Relaxed crystal structures

V2MoO8 (C2/m), relaxed in r2SCAN+rVV10:
{"group": "C2/m", "cell": {"a": 19.152, "b": 3.704, "c": 3.844, "beta": 90.22}, "sites": [["V", "4i", 0.1897, 0, 0.0914], ["Mo", "2a", 0, 0, 0], ["O", "2b", 0, 0.5, 0], ["O", "2c", 0, 0, 0.5], ["O", "4i", 0.0988, 0, 0.0046], ["O", "4i", 0.1891, 0, 0.5047], ["O", "4i", 0.2914, 0, 0.9936]]}

MoF6·H2O (C2), relaxed in r2SCAN+rVV10:
{"group": "C2", "cell": {"a": 7.826, "b": 6.199, "c": 5.017, "beta": 91.96}, "sites": [["Mo", "2a", 0, 0, 0], ["O", "2a", 0, 0.3486, 0], ["F", "4c", 0.2095, 0.0764, 0.8498], ["F", "4c", 0.1236, 0.081, 0.3023], ["F", "4c", 0.0429, 0.7655, 0.7845], ["H", "4c", 0.0902, 0.4363, 0.0822]]}

MoF6·H2O (Cm), relaxed in r2SCAN+rVV10:
{"group": "Cm", "cell": {"a": 6.008, "b": 7.848, "c": 4.963, "beta": 106.92}, "sites": [["Mo", "2a", 0, 0, 0], ["O", "2a", 0.3509, 0, 0.2976], ["H", "4b", 0.4409, 0.1003, 0.2795], ["F", "2a", 0.6994, 0, 0.0313], ["F", "2a", 0.8165, 0, 0.6308], ["F", "4b", 0.0171, 0.1774, 0.2569], ["F", "4b", 0.1549, 0.1625, 0.8511]]}

Mo(NH3)F6 (Cm), relaxed in r2SCAN+rVV10:
{"group": "Cm", "cell": {"a": 5.928, "b": 8.308, "c": 4.94, "beta": 106.45}, "sites": [["Mo", "2a", 0, 0, 0], ["N", "2a", 0.3495, 0, 0.3166], ["H", "4b", 0.4423, 0.0997, 0.2946], ["H", "2a", 0.3269, 0, 0.5134], ["F", "2a", 0.6873, 0, 0.0102], ["F", "2a", 0.8305, 0, 0.621], ["F", "4b", 0.0022, 0.1703, 0.2457], ["F", "4b", 0.1693, 0.1521, 0.8553]]}

NH4Mo2F13 (P1), relaxed in r2SCAN+rVV10:
{"group": "P1", "cell": {"a": 4.97, "b": 5.426, "c": 9.526, "alpha": 77.64, "beta": 64.83, "gamma": 88.14}, "sites": [["Mo", "1a", 0.0348, 0.0332, 0.206], ["Mo", "1a", 1.3548, 0.8273, 0.7966], ["F", "1a", 0.0956, -0.2225, 0.0304], ["F", "1a", 0.2426, 0.1991, 0.2843], ["F", "1a", 0.6415, 1.0946, 0.6734], ["F", "1a", 0.7463, 0.185, 0.3542], ["F", "1a", 0.2857, 0.8815, 0.6072], ["F", "1a", 0.3454, 0.1846, 0.0164], ["F", "1a", 0.6061, 0.7555, 0.8935], ["F", "1a", 0.2857, 0.7839, 0.2334], ["F", "1a", 0.6423, 0.6325, 0.6622], ["F", "1a", 0.817, 0.1576, 0.0971], ["F", "1a", 0.1195, 0.5421, 0.8432], ["F", "1a", 0.7633, 0.7579, 0.3151], ["F", "1a", 0.1031, 0.0861, 0.8169], ["N", "1a", 0.2277, 0.4216, 0.5306], ["H", "1a", 1.2847, 0.5098, 0.4149], ["H", "1a", 1.2281, 0.2294, 0.542], ["H", "1a", 0.3792, 0.4803, 0.5649], ["H", "1a", 1.0209, 0.4706, 0.6011]]}

NH4Mo2F13 (C2), relaxed in r2SCAN+rVV10:
{"group": "C2", "cell": {"a": 7.078, "b": 7.378, "c": 8.49, "beta": 85.52}, "sites": [["Mo", "4c", 0.0847, 0, 0.2231], ["F", "2a", 0, -0.0764, 0], ["F", "4c", 0.1749, 0.9042, 0.4113], ["F", "4c", 0.1081, 0.1971, 0.3617], ["F", "4c", 0.3155, -0.0815, 0.1403], ["F", "4c", 0.8301, 1.0554, 0.2522], ["F", "4c", -0.0076, 0.7627, 0.2335], ["F", "4c", 0.1406, 0.1907, 0.0898], ["N", "2b", 0, 0.5522, 0.5], ["H", "4c", -0.0249, 0.4714, 0.597], ["H", "4c", 0.8847, 0.6326, 0.4885]]}

MoH2F8 (C2), relaxed in r2SCAN+rVV10:
{"group": "C2", "cell": {"a": 13.06, "b": 4.545, "c": 4.996, "beta": 113.88}, "sites": [["Mo", "2a", 0, 0, 0], ["F", "4c", 0.9666, 0.3088, 0.7435], ["F", "4c", 0.0657, 0.8368, 0.7733], ["F", "4c", 0.1298, 0.8463, 0.279], ["F", "4c", 0.2035, 0.3073, 0.0068], ["H", "4c", 0.2449, 0.1354, 0.0042]]}

MoH2F8 (P1), relaxed in r2SCAN+rVV10:
{"group": "P1", "cell": {"a": 5.108, "b": 6.766, "c": 8.678, "alpha": 108.74, "beta": 89.57, "gamma": 108.04}, "sites": [["Mo", "1a", 0, 0, 0], ["Mo", "1a", 0.1876, 0.9553, 0.49], ["H", "1a", 0.5162, 0.4708, 0.0505], ["H", "1a", 0.5383, 0.5088, 0.8116], ["H", "1a", 0.5655, 0.4644, 0.5494], ["H", "1a", 0.5998, 0.4799, 0.2973], ["F", "1a", 0.0364, 0.7419, 0.009], ["F", "1a", 0.1361, 0.2073, 0.6288], ["F", "1a", 0.2238, 0.6999, 0.5048], ["F", "1a", 0.1849, 0.9375, 0.8152], ["F", "1a", 0.3812, 0.8931, 0.3134], ["F", "1a", 0.35, 0.1238, 0.1074], ["F", "1a", 0.4143, 0.4101, 0.9434], ["F", "1a", 0.527, 0.0923, 0.6078], ["F", "1a", 0.5209, 0.372, 0.4365], ["F", "1a", 0.658, 0.8692, 0.0524], ["F", "1a", 0.6279, 0.5847, 0.739], ["F", "1a", 0.6655, 0.5563, 0.2219], ["F", "1a", 0.8392, 0.8197, 0.5348], ["F", "1a", 0.8109, 0.0723, 0.8605], ["F", "1a", 0.9953, 0.0105, 0.3375], ["F", "1a", 0.9746, 0.2547, 0.1496]]}

MoH2F8 (P1), relaxed in r2SCAN:
{"group": "P1", "cell": {"a": 5.248, "b": 7.496, "c": 8.775, "alpha": 107.53, "beta": 89.91, "gamma": 112.98}, "sites": [["Mo", "1a", 0, 0, 0], ["Mo", "1a", 0.1787, 0.9528, 0.4877], ["H", "1a", 0.5693, 0.4657, 0.0514], ["H", "1a", 0.5619, 0.5063, 0.8118], ["H", "1a", 0.5788, 0.4621, 0.5499], ["H", "1a", 0.6479, 0.4775, 0.3023], ["F", "1a", 0.0201, 0.7664, 0.0148], ["F", "1a", 0.154, 0.1851, 0.622], ["F", "1a", 0.1945, 0.7223, 0.5114], ["F", "1a", 0.1816, 0.95, 0.8214], ["F", "1a", 0.3633, 0.8986, 0.315], ["F", "1a", 0.3557, 0.1264, 0.1089], ["F", "1a", 0.4611, 0.4087, 0.9471], ["F", "1a", 0.528, 0.0882, 0.6025], ["F", "1a", 0.5421, 0.3792, 0.4387], ["F", "1a", 0.6496, 0.8674, 0.0459], ["F", "1a", 0.6299, 0.5789, 0.7368], ["F", "1a", 0.7264, 0.5465, 0.2267], ["F", "1a", 0.8242, 0.8237, 0.5326], ["F", "1a", 0.8187, 0.0582, 0.8568], ["F", "1a", 0.9947, 0.0005, 0.3349], ["F", "1a", 0.9887, 0.2309, 0.1439]]}

MoH2F8 (Cmc21), relaxed in r2SCAN+rVV10:
{"group": "Cmc2_1", "cell": {"a": 11.509, "b": 9.868, "c": 4.455}, "sites": [["Mo", "4a", 0, 0.2499, 0], ["H", "8b", 0.2484, 0.0145, 0.429], ["F", "4a", 0, 0.0968, 0.2317], ["F", "4a", 0, 0.4031, 0.7687], ["F", "8b", 0.1124, 0.1756, 0.7608], ["F", "8b", 0.1125, 0.3241, 0.2386], ["F", "8b", 0.2497, 0.0621, 0.2417]]}

MoH2F8 (P21), relaxed in r2SCAN+rVV10:
{"group": "P2_1", "cell": {"a": 11.412, "b": 4.451, "c": 4.955, "beta": 89.98}, "sites": [["Mo", "2a", 0.817, 0, 0.7499], ["F", "2a", 0.8173, 0.2349, 0.053], ["F", "2a", 0.9301, 0.238, 0.5994], ["F", "2a", 0.7033, 0.2373, 0.6007], ["F", "2a", 0.8176, 0.7654, 0.4467], ["F", "2a", 0.9302, 0.7624, 0.9006], ["F", "2a", 0.7034, 0.762, 0.8988], ["F", "2a", 0.5622, 0.239, 0.1246], ["F", "2a", 0.5621, 0.739, 0.374], ["H", "2a", 0.5617, 0.425, 0.2217], ["H", "2a", 0.5571, 0.9239, 0.276]]}
